Relaxed structures from a DFT study of these cases:
- an O vacancy with 2 N in place of 2 O beside it near the interface of amorphous Al2O3 on amorphous InGaZnO4
- an O vacancy near the interface of amorphous Al2O3 on amorphous InGaZnO4

They can include metastable forms and reference structures, such as a clean host or a free molecule. Learned potentials proposed many of the starting structures, and made any amorphous part.

A periodic cell (Al52Ga20In20N2O155Zn20), relaxed in r2SCAN:
269
Lattice="11 0 0 0 11 0 0 0 25.6374" pbc="T T T"
O 0.283 9.905 0.228
Ga 8.274 3.713 0.331
O 7.57 9.465 0.257
In 2.558 3.953 0.494
Zn 6.916 0.235 0.688
Zn 3.567 0.547 0.713
O 5.71 7.156 0.664
Ga 5.689 5.279 1.094
O 8.956 5.294 1.088
In 3.583 7.504 1.093
O 1.393 7.707 1.144
In 9.416 9.098 1.089
O 5.858 3.224 1.18
In 10.934 6.132 1.179
O 3.833 5.377 1.325
O 3.096 2.223 1.634
O 9.066 2.63 1.622
Zn 10.972 2.879 1.65
O 3.367 9.794 1.584
O 0.4 0.957 1.746
Zn 1.49 9.656 1.813
O 0.908 4.465 2.182
O 5.797 0.299 2.33
O 9.661 7.514 2.535
O 8.813 10.566 2.539
Ga 5.816 2.117 2.584
O 6.413 5.543 2.872
Zn 8.458 5.782 2.954
Ga 10.387 0.307 3.127
O 4.361 7.702 3.082
Ga 2.883 2.05 3.428
Zn 8.869 2.85 3.531
O 0.426 9.721 3.461
In 4.34 9.897 3.456
O 1.111 6.717 3.693
O 7.164 2.077 3.841
O 4.624 2.714 3.895
Ga 10.784 7.967 3.938
Zn 5.018 4.72 4.011
Ga 1.351 4.874 3.961
O 2.969 0.384 4.13
In 7.465 10.95 4.242
O 1.651 3.011 4.331
O 9.356 4.538 4.258
Zn 2.93 7.127 4.27
In 6.098 7.346 4.276
O 10.092 1.463 4.513
O 6.092 9.415 4.453
O 3.22 5.195 4.564
O 7.979 6.914 4.998
Zn 1.642 10.211 4.952
O 3.019 8.874 5.062
Ga 5.744 2.441 5.509
Zn 0.096 2.884 5.575
O 6.204 4.245 5.564
O 8.817 10.151 5.644
O 10.706 8.142 5.724
O 0.832 4.887 5.872
O 6.641 0.947 6.003
In 8.307 5.008 5.973
O 5.086 6.824 6.083
In 2.779 4.059 6.357
O 4.146 2.361 6.561
In 8.727 8.26 6.603
Zn 0.335 6.547 6.68
O 0.924 10.781 6.655
In 9.832 0.501 6.814
In 3.986 8.375 6.847
Zn 2.751 0.937 6.994
O 9.672 2.642 7.03
O 1.484 2.509 7.079
O 9.466 6.302 7.349
O 4.175 10.476 7.261
Zn 5.645 5.411 7.379
O 1.843 7.687 7.477
O 6.981 8.826 7.685
Ga 0.88 9.267 7.729
In 6.428 10.877 7.723
O 7.456 4.517 7.832
O 3.966 4.528 8.032
O 10.137 9.094 8.31
O 8.41 0.479 8.41
Ga 4.38 2.736 8.511
In 8.041 2.654 8.588
In 0.171 3.039 8.621
O 6.04 1.955 8.661
Zn 8.615 5.596 9.025
O 4.199 8.386 8.959
O 3.286 1.228 9.103
O 10.926 1.052 9.233
O 1.972 9.786 9.249
Ga 3.889 10.295 9.15
O 5.872 6.115 9.275
Zn 2.341 7.739 9.454
In 6.272 8.176 9.537
O 9.541 3.92 9.665
O 5.674 10.458 9.776
O 1.64 3.806 9.862
Ga 9.955 8.165 9.905
Zn 1.58 0.525 9.975
O 8.35 7.265 10.03
O 0.448 7.139 10.07
Ga 4.648 5.282 10.322
In 9.384 0.356 10.423
O 4.462 3.409 10.401
Zn 6.049 1.328 10.566
O 7.964 1.867 10.664
O 3.069 6.414 10.667
In 1.131 5.471 10.994
Ga 2.81 2.932 11.053
O 9.95 9.509 11.221
O 2.081 1.366 11.626
O 5.984 8.258 11.68
Zn 7.506 6.729 11.808
In 9.098 3.238 11.851
O 3.491 9.314 11.887
O 7.782 4.867 12.029
Ga 4.218 7.486 11.974
O 5.122 5.825 12.056
O 5.422 1.005 12.318
O 10.148 1.22 12.346
O 10.831 4.412 12.256
O 2.532 4.165 12.448
Zn 5.325 10.078 12.419
Ga 0.88 1.107 12.987
Ga 9.943 8.961 13.013
O 8.436 7.915 13.086
Ga 2.345 9.056 13.34
Al 1.056 4.035 13.428
O 0.588 8.083 13.424
Zn 4.021 4.994 13.473
Al 7.161 4.463 13.627
O 3.266 7.334 13.57
Ga 6.09 2.043 13.661
N 7.94 2.671 13.745
O 5.506 3.785 13.803
O 1.387 10.628 13.885
O 6.349 9.873 14.146
O 0.916 2.502 14.188
Ga 7.009 8.08 14.275
O 1.234 5.356 14.476
O 9.559 10.056 14.457
In 9.082 1.16 14.682
N 7.253 5.935 14.718
Al 0.692 6.974 14.846
O 3.086 9.295 15.121
O 5.349 1.416 15.316
O 3.988 5.704 15.39
Al 3.623 7.573 15.428
O 5.516 7.651 15.452
O 10.113 7.268 15.59
Al 6.137 10.838 15.633
Al 1.839 10.408 15.68
O 2.914 3.391 15.799
Al 5.716 5.757 15.845
Al 8.536 6.449 15.939
Al 9.721 9.046 15.935
Al 1.222 2.515 16.043
Al 2.304 5.103 16.045
O 1.956 7.029 16.061
O 8.004 8.305 16.142
O 7.793 0.227 16.208
O 10.36 1.952 16.174
O 2.073 1.002 16.288
Al 4.507 2.744 16.316
O 0.342 9.665 16.409
O 0.526 4.149 16.606
O 5.704 4.088 16.664
Al 9.785 3.467 16.925
O 8.821 4.99 16.898
O 5.458 9.812 16.885
Al 6.36 8.215 17.025
O 8.011 2.717 17.29
O 6.68 6.364 17.377
O 3.998 7.708 17.418
Al 7.227 4.26 17.561
O 2.606 10.165 17.685
Al 7.865 1.06 17.783
O 2.528 5.196 17.842
O 4.234 1.912 17.862
Al 4.101 9.373 17.91
Al 2.563 1.044 18.142
Al 0.862 9.541 18.133
O 1.398 2.449 18.199
Al 2.678 6.878 18.291
Al 1.108 4.28 18.494
O 1.311 7.925 18.637
O 10.104 9.017 18.635
O 6.456 0.496 18.678
O 10.122 3.378 18.698
O 6.766 8.478 18.745
O 9.304 0.746 18.772
O 0.015 5.657 18.883
O 0.77 0.118 18.982
Al 10.846 1.743 18.964
Al 7.18 6.735 19.149
O 7.457 4.687 19.289
Al 10.652 7.361 19.312
Al 5.079 1.489 19.437
Al 9.4 4.96 19.39
O 8.904 6.743 19.369
O 4.529 9.339 19.664
Al 9.456 10.246 19.72
Al 6.356 9.943 19.83
O 3.333 0.846 19.852
O 3.412 6.732 19.932
O 1.83 4.213 20.3
O 5.912 6.343 20.33
O 5.948 2.776 20.436
O 7.958 10.172 20.562
O 0.406 1.838 20.663
Al 4.802 7.725 20.74
Al 0.936 0.102 20.847
Al 6.099 4.586 20.788
O 5.531 0.338 20.9
O 2.067 9.715 20.908
Al 2.909 5.443 21.01
O 0.074 7.396 21.041
Al 3.748 10.463 20.975
O 9.748 4.654 21.073
O 10.392 10.307 21.177
Al 1.327 3.017 21.501
O 6.18 8.736 21.465
O 4.334 4.54 21.615
Al 6.552 1.629 21.817
Al 1.654 8.11 21.798
Al 0.061 5.737 21.909
O 3.608 8.197 22.028
O 1.839 6.244 22.169
Al 7.559 9.575 22.176
O 8.218 2.301 22.261
O 7.146 4.833 22.3
O 2.694 2.395 22.498
Al 8.795 4.126 22.457
O 0.995 0.34 22.653
O 0.519 3.994 22.687
O 3.858 10.897 22.79
Al 4.118 3.356 22.921
O 6.965 0.075 23.035
Al 10.569 10.166 22.96
O 5.593 2.396 23.126
O 9.017 9.033 23.051
O 9.803 5.895 23.197
O 0.721 8.754 23.302
Al 2.467 0.819 23.356
O 4.996 6.387 23.62
Al 6.555 5.733 23.723
Al 4.142 7.869 23.65
Al 9.269 7.425 23.822
Al 5.335 10.794 23.772
Al 8.662 1.664 23.88
O 9.957 0.493 24.227
O 9.294 3.492 24.197
O 7.561 7.128 24.214
O 5.366 9.086 24.265
Al 0.07 3.947 24.352
O 4.041 3.469 24.687
O 2.831 8.035 24.782
O 2.156 0.557 25.024
Al 5.7 2.644 25.021
Al 1.043 8.356 25.038
O 6.684 4.568 25.087
O 5.185 0.804 25.23
O 7.481 1.93 25.194
O 0.982 5.156 25.231
Al 6.567 8.201 25.229
O 10.242 7.657 25.288
O 0.553 2.578 25.352
Al 0.434 0.744 25.516

A periodic cell (Al52Ga20In20N2O155Zn20, charge +1, net moment 1 μB), relaxed in r2SCAN:
269
Lattice="11 0 0 0 11 0 0 0 25.6374" pbc="T T T"
O 7.548 9.463 0.244
O 0.258 9.902 0.21
Ga 8.277 3.7 0.309
In 2.547 3.948 0.503
Zn 6.925 0.233 0.726
Zn 3.544 0.551 0.706
O 5.684 7.168 0.667
Ga 5.679 5.285 1.075
O 8.948 5.288 1.055
In 10.919 6.125 1.14
In 3.565 7.501 1.114
O 1.377 7.709 1.143
In 9.393 9.091 1.059
O 5.83 3.222 1.177
O 3.825 5.372 1.343
O 9.065 2.637 1.63
Zn 10.973 2.888 1.647
O 0.375 0.954 1.735
O 3.084 2.199 1.678
O 3.305 9.866 1.683
Zn 1.432 9.652 1.804
O 0.905 4.489 2.162
O 5.797 0.298 2.4
O 9.622 7.507 2.509
O 8.743 10.594 2.482
Ga 5.766 2.131 2.583
O 6.4 5.571 2.856
Zn 8.428 5.782 2.904
Ga 10.318 0.322 3.085
O 4.327 7.729 3.103
O 0.345 9.723 3.438
Ga 2.856 2.058 3.47
Zn 8.849 2.889 3.528
In 4.246 9.923 3.546
O 1.088 6.731 3.714
O 7.13 2.137 3.839
O 4.601 2.731 3.914
Ga 10.722 7.948 3.923
Zn 4.997 4.742 3.971
Ga 1.329 4.893 3.959
O 9.364 4.581 4.236
In 7.377 10.957 4.186
O 1.573 3.032 4.274
Zn 2.911 7.129 4.298
In 6.071 7.379 4.293
O 2.91 0.471 4.413
O 10.053 1.464 4.5
O 3.206 5.193 4.564
O 5.99 9.454 4.55
O 7.954 6.968 5.013
Zn 1.47 10.113 4.99
O 2.947 8.893 5.081
Ga 5.831 2.513 5.487
O 6.221 4.333 5.533
O 8.752 10.116 5.548
Zn 0.134 2.895 5.579
O 10.696 8.165 5.708
O 0.861 4.916 5.919
O 6.736 1.018 6.015
In 8.329 5.069 5.953
O 5.026 6.875 6.089
In 2.813 4.129 6.401
Zn 2.887 0.959 6.536
In 9.738 0.541 6.624
O 4.24 2.444 6.563
In 8.732 8.286 6.616
Zn 0.359 6.602 6.697
O 0.784 10.793 6.655
In 3.947 8.436 6.87
O 1.595 2.466 7.022
O 9.752 2.651 7.019
O 4.166 10.572 7.241
Zn 5.673 5.458 7.34
O 9.474 6.342 7.352
O 1.817 7.775 7.528
O 7.019 8.88 7.715
In 6.468 10.925 7.716
O 7.488 4.519 7.804
Ga 0.838 9.357 7.814
O 4.017 4.574 8.066
O 8.482 0.514 8.381
O 10.116 9.073 8.411
Ga 4.427 2.756 8.501
O 6.105 1.996 8.645
In 8.108 2.668 8.56
In 0.275 2.985 8.582
Zn 8.598 5.628 9.003
O 4.216 8.494 8.964
Ga 3.908 10.424 9.126
O 5.938 6.192 9.219
O 3.39 1.335 9.325
O 1.993 9.87 9.258
O 10.954 1.147 9.477
Zn 2.372 7.842 9.506
O 9.612 3.937 9.595
In 6.296 8.248 9.556
O 1.736 3.791 9.816
O 5.713 10.529 9.756
Ga 9.966 8.112 9.986
Zn 1.628 0.546 10.072
O 8.361 7.209 10.137
O 0.525 7.184 10.18
Ga 4.726 5.323 10.255
In 9.358 0.3 10.423
O 4.58 3.468 10.406
Zn 6.053 1.418 10.553
O 3.178 6.45 10.638
O 8.003 1.875 10.705
In 1.267 5.457 10.95
Ga 2.926 2.878 11
O 9.894 9.479 11.305
O 2.082 1.415 11.711
In 9.296 3.277 11.664
O 5.965 8.393 11.678
Zn 7.386 6.615 11.868
Ga 4.262 7.535 11.939
O 3.42 9.31 11.874
O 5.307 5.913 11.991
O 7.879 4.726 12.069
O 10.948 4.413 12.219
O 5.28 1.053 12.251
Zn 5.241 10.144 12.347
O 2.625 4.189 12.39
O 10.08 1.261 12.496
Ga 0.869 1.117 13.035
Ga 9.907 8.858 13.071
O 8.35 7.822 13.158
Ga 2.299 9.011 13.325
Al 1.169 4.029 13.401
Zn 4.082 5.09 13.399
O 3.312 7.277 13.523
O 0.57 8.021 13.458
Al 7.174 4.318 13.613
Ga 5.865 1.981 13.682
O 5.472 3.766 13.707
N 7.771 2.465 13.857
O 1.341 10.593 13.884
O 6.323 10.069 14.132
O 0.977 2.525 14.199
Ga 7.051 8.382 14.314
O 1.288 5.336 14.477
O 9.496 9.923 14.529
In 9.119 1.029 14.689
N 7.35 5.591 14.852
Al 0.699 6.928 14.89
O 3.103 9.262 15.065
O 5.62 7.611 15.328
O 5.245 1.42 15.368
O 4.038 5.689 15.374
Al 3.675 7.547 15.38
O 10.13 7.205 15.662
Al 1.867 10.385 15.661
Al 6.112 10.9 15.698
O 2.91 3.38 15.824
Al 5.761 5.658 15.829
Al 2.349 5.09 16.036
Al 8.547 6.374 15.974
O 10.343 1.949 16.128
Al 1.221 2.508 16.051
O 2.009 7.014 16.056
O 7.992 8.254 16.136
Al 9.749 8.968 16.061
O 7.777 0.231 16.233
O 2.061 0.979 16.284
Al 4.456 2.735 16.401
O 0.387 9.623 16.384
O 0.511 4.136 16.61
O 5.661 4.038 16.732
Al 9.784 3.45 16.938
O 5.46 9.768 16.851
Al 6.327 8.148 17.016
O 8.864 5.008 17.078
O 8.008 2.716 17.267
O 6.648 6.328 17.378
O 4.066 7.686 17.372
Al 7.212 4.25 17.582
O 2.631 10.133 17.658
Al 7.861 1.066 17.802
O 2.542 5.18 17.83
O 4.195 1.871 17.909
Al 4.124 9.35 17.908
Al 0.895 9.521 18.106
Al 2.534 1.004 18.161
O 1.389 2.429 18.182
Al 2.704 6.867 18.255
Al 1.115 4.265 18.484
O 10.089 9.001 18.529
O 1.321 7.904 18.61
O 6.436 0.487 18.668
O 10.12 3.342 18.706
O 6.751 8.455 18.729
O 9.311 0.724 18.758
O 0.029 5.639 18.883
O 0.791 0.097 18.951
Al 10.847 1.726 18.969
Al 7.171 6.717 19.157
O 7.426 4.674 19.311
Al 9.389 4.953 19.331
O 8.9 6.744 19.341
Al 10.654 7.337 19.281
Al 5.053 1.463 19.469
O 4.526 9.321 19.658
Al 9.456 10.209 19.684
Al 6.353 9.921 19.825
O 3.299 0.811 19.887
O 3.419 6.722 19.907
O 1.844 4.184 20.278
O 5.909 6.336 20.347
O 5.926 2.757 20.448
O 7.964 10.147 20.539
O 0.417 1.807 20.654
Al 4.8 7.709 20.742
Al 0.957 0.076 20.828
Al 6.093 4.573 20.79
O 5.527 0.314 20.901
O 2.065 9.675 20.89
O 9.723 4.661 21.035
Al 2.906 5.429 20.984
O 0.056 7.4 21.011
Al 3.743 10.423 20.992
O 10.408 10.271 21.132
Al 1.326 3.002 21.488
O 6.177 8.731 21.456
O 4.325 4.533 21.621
Al 6.542 1.62 21.822
Al 1.64 8.088 21.779
Al 0.036 5.729 21.867
O 3.604 8.182 22.027
O 1.819 6.229 22.129
Al 7.555 9.572 22.165
O 8.207 2.295 22.251
O 7.134 4.818 22.304
Al 8.793 4.125 22.434
O 2.68 2.389 22.506
O 0.999 0.306 22.634
O 0.491 3.98 22.655
O 3.855 10.885 22.799
Al 4.105 3.349 22.928
Al 10.568 10.148 22.93
O 6.965 0.072 23.032
O 9.014 9.027 23.034
O 5.575 2.375 23.138
O 9.791 5.888 23.171
O 0.716 8.733 23.288
Al 2.458 0.807 23.35
O 4.987 6.384 23.638
Al 6.546 5.726 23.719
Al 4.133 7.869 23.655
Al 9.26 7.414 23.803
Al 5.335 10.796 23.782
Al 8.652 1.656 23.868
O 9.955 0.491 24.203
O 9.289 3.486 24.186
O 7.554 7.122 24.211
Al 0.069 3.941 24.328
O 5.359 9.084 24.256
O 4.026 3.453 24.698
O 2.833 8.058 24.802
O 2.14 0.55 25.019
Al 5.691 2.635 25.027
Al 1.035 8.355 25.026
O 6.67 4.564 25.09
O 7.479 1.928 25.198
O 0.986 5.152 25.203
Al 6.55 8.194 25.219
O 5.187 0.789 25.26
O 0.551 2.579 25.348
O 10.235 7.649 25.27
Al 0.414 0.744 25.498

A periodic cell (Al52Ga20In20N2O155Zn20), relaxed in r2SCAN:
269
Lattice="11 0 0 0 11 0 0 0 25.6374" pbc="T T T"
O 0.283 9.923 0.248
O 7.585 9.489 0.254
Ga 8.27 3.74 0.355
In 2.567 3.953 0.526
Zn 6.901 0.249 0.672
Zn 3.61 0.534 0.73
O 5.706 7.171 0.652
Ga 5.691 5.295 1.113
O 8.963 5.323 1.093
In 3.578 7.514 1.097
O 1.393 7.718 1.138
In 9.421 9.103 1.114
O 5.9 3.239 1.198
In 10.95 6.141 1.199
O 3.837 5.391 1.335
O 3.108 2.219 1.639
O 9.072 2.644 1.618
O 3.373 9.765 1.571
Zn 10.973 2.877 1.682
O 0.422 0.961 1.764
Zn 1.501 9.656 1.831
O 5.686 0.32 2.222
O 0.922 4.454 2.2
O 9.688 7.516 2.547
Ga 5.818 2.103 2.592
O 8.841 10.546 2.583
O 6.408 5.55 2.887
Zn 8.46 5.792 2.965
Ga 10.42 0.297 3.149
O 4.369 7.698 3.093
Ga 2.891 2.028 3.434
In 4.387 9.889 3.437
Zn 8.861 2.83 3.539
O 0.458 9.709 3.489
O 1.135 6.696 3.696
O 7.172 1.997 3.834
O 4.629 2.689 3.909
Zn 5.02 4.703 4.041
Ga 1.359 4.843 3.988
Ga 10.816 7.952 3.957
O 2.993 0.345 4.093
O 9.322 4.531 4.248
Zn 2.948 7.11 4.298
In 6.106 7.347 4.287
O 1.665 2.971 4.364
O 6.169 9.424 4.388
In 7.565 10.95 4.352
O 10.09 1.48 4.487
O 3.22 5.171 4.601
O 7.988 6.91 5
Zn 1.704 10.181 4.962
O 3.079 8.845 5.113
Ga 5.704 2.39 5.546
Zn 0.098 2.806 5.631
O 6.197 4.185 5.56
O 10.731 8.099 5.746
O 8.896 10.158 5.745
O 0.81 4.83 5.871
In 8.276 4.984 5.964
O 6.623 0.916 6.059
O 5.122 6.775 6.098
In 2.761 4.003 6.387
O 4.112 2.297 6.591
In 8.727 8.235 6.622
Zn 0.312 6.476 6.691
O 1.006 10.729 6.681
In 4.013 8.289 6.914
In 9.912 0.434 7.02
Zn 2.762 0.861 7.064
O 9.668 2.576 7.073
O 1.466 2.488 7.163
O 9.442 6.269 7.348
Zn 5.634 5.358 7.413
O 4.221 10.36 7.356
O 1.867 7.576 7.479
O 6.978 8.758 7.741
Ga 0.926 9.168 7.691
O 7.424 4.474 7.814
In 6.38 10.805 7.773
O 3.964 4.47 8.06
O 10.169 9.066 8.273
O 8.341 0.413 8.455
In 7.997 2.602 8.574
Ga 4.307 2.671 8.591
O 5.984 1.902 8.715
In 0.165 3.075 8.713
Zn 8.596 5.537 9.007
O 4.196 8.262 9.047
O 3.278 1.096 9.076
O 10.864 1.013 9.179
O 5.846 6.046 9.325
O 1.944 9.673 9.262
Ga 3.872 10.154 9.271
Zn 2.272 7.575 9.466
O 9.451 3.869 9.645
In 6.284 8.085 9.621
Zn 1.548 0.472 9.877
O 1.616 3.936 9.916
Ga 9.979 8.105 9.85
O 5.683 10.334 9.891
O 0.374 6.977 10.042
O 8.345 7.225 10.006
Ga 4.558 5.22 10.326
In 9.323 0.289 10.404
O 4.321 3.349 10.461
Zn 5.996 1.3 10.596
O 7.915 1.805 10.672
O 3.004 6.354 10.745
O 9.882 9.445 11.127
Ga 2.637 3.007 11.188
In 0.99 5.458 11.297
O 2.014 1.33 11.516
Zn 7.895 6.655 11.837
O 3.548 9.319 11.79
In 9.051 3.101 11.852
O 7.848 4.812 12.032
Ga 4.2 7.409 11.972
O 6.026 8.164 11.98
O 10.961 3.674 12.105
O 5.068 5.732 12.058
O 10.056 0.895 12.393
O 5.418 1.012 12.356
Zn 5.306 10.095 12.395
O 2.437 4.062 12.721
Ga 0.834 1.082 12.875
Ga 9.944 9.115 12.959
O 8.518 7.947 13.111
O 0.489 5.749 13.332
O 0.625 8.373 13.324
Ga 2.407 9.158 13.284
Zn 4.045 4.819 13.44
O 3.246 7.416 13.527
Al 7.192 4.437 13.619
Ga 6.15 1.995 13.696
Al 0.809 4.017 13.664
N 7.987 2.649 13.796
O 5.572 3.731 13.821
Ga 6.802 8.034 13.927
O 1.567 10.741 13.86
O 6.379 9.893 14.117
O 0.798 2.313 14.185
Al 0.652 7.005 14.49
O 9.589 10.086 14.49
N 7.254 5.966 14.632
In 9.203 1.151 14.655
O 3.092 9.292 15.154
O 4.038 5.694 15.302
O 5.406 1.382 15.351
O 10.186 7.285 15.44
Al 3.589 7.557 15.351
O 5.539 7.662 15.413
O 0.836 4.337 15.543
Al 1.855 10.445 15.633
Al 6.205 10.809 15.618
O 1.915 6.806 15.678
O 3.048 3.338 15.801
Al 5.742 5.795 15.78
Al 8.617 6.498 15.753
Al 1.28 2.555 15.929
Al 9.785 9.008 15.894
Al 2.456 5.059 16.015
O 7.833 0.267 16.213
O 2.027 1.016 16.336
O 10.363 2.091 16.261
Al 4.601 2.71 16.327
O 8.143 8.252 16.253
O 0.379 9.683 16.403
O 5.693 4.128 16.634
O 8.786 5.021 16.784
Al 9.467 3.4 16.939
O 5.518 9.773 16.862
Al 6.489 8.219 16.96
O 3.871 7.686 17.332
O 7.845 2.768 17.367
O 6.617 6.345 17.397
Al 7.149 4.412 17.572
O 2.658 10.2 17.727
Al 7.818 1.071 17.785
O 2.46 5.224 17.804
Al 4.125 9.341 17.837
O 4.238 1.935 17.888
Al 2.548 1.085 18.125
O 1.372 2.654 18.061
Al 0.911 9.595 18.117
Al 2.687 6.881 18.347
O 10.087 3.468 18.601
O 1.313 7.928 18.557
O 6.426 0.497 18.673
O 9.296 0.817 18.75
Al 1.223 4.337 18.725
O 6.771 8.487 18.728
O 10.181 9.094 18.695
Al 10.839 1.828 18.845
O 0.819 0.25 18.889
O 0.068 5.668 18.914
Al 7.196 6.771 19.146
O 7.485 4.751 19.303
O 8.941 6.78 19.326
Al 10.678 7.412 19.299
Al 9.416 5.008 19.395
Al 5.069 1.518 19.455
O 4.527 9.345 19.63
Al 9.456 10.322 19.71
Al 6.35 9.958 19.804
O 3.283 0.918 19.884
O 3.424 6.727 19.954
O 5.926 6.377 20.338
O 5.965 2.81 20.438
O 1.917 4.245 20.394
O 7.956 10.208 20.535
O 0.437 1.955 20.552
Al 4.824 7.766 20.738
Al 0.969 0.206 20.779
Al 6.123 4.622 20.811
O 5.513 0.366 20.887
O 2.042 9.756 20.858
Al 3.735 10.492 20.945
O 0.108 7.43 21.028
O 9.781 4.679 21.068
Al 2.959 5.504 21.124
O 10.408 10.438 21.146
O 6.189 8.773 21.449
Al 1.338 3.02 21.56
O 4.375 4.577 21.661
Al 6.569 1.657 21.821
Al 1.653 8.178 21.804
Al 0.069 5.784 21.93
O 3.605 8.24 22.012
O 1.838 6.3 22.221
Al 7.571 9.613 22.154
O 8.24 2.339 22.268
O 7.171 4.874 22.31
O 2.721 2.444 22.541
Al 8.822 4.177 22.47
O 1.019 0.465 22.584
O 0.517 4.025 22.709
O 3.852 10.91 22.767
Al 10.592 10.255 22.925
O 6.96 0.101 23.004
Al 4.15 3.388 22.957
O 9.041 9.08 23.01
O 5.619 2.431 23.128
O 9.782 5.951 23.169
O 0.745 8.855 23.293
Al 2.488 0.847 23.362
O 5.004 6.431 23.588
Al 4.139 7.907 23.646
Al 6.56 5.771 23.733
Al 5.334 10.818 23.745
Al 9.263 7.48 23.815
Al 8.697 1.717 23.89
O 9.993 0.535 24.209
O 9.314 3.531 24.21
O 7.561 7.177 24.207
O 5.366 9.117 24.261
Al 0.092 3.946 24.384
O 4.069 3.5 24.715
O 2.822 8.049 24.769
O 2.172 0.544 25.021
Al 5.721 2.663 25.033
Al 1.04 8.395 25.037
O 6.69 4.6 25.092
O 5.184 0.834 25.19
O 7.497 1.948 25.188
O 0.993 5.164 25.25
Al 6.563 8.235 25.235
O 10.252 7.686 25.27
O 0.58 2.579 25.372
Al 0.462 0.751 25.543
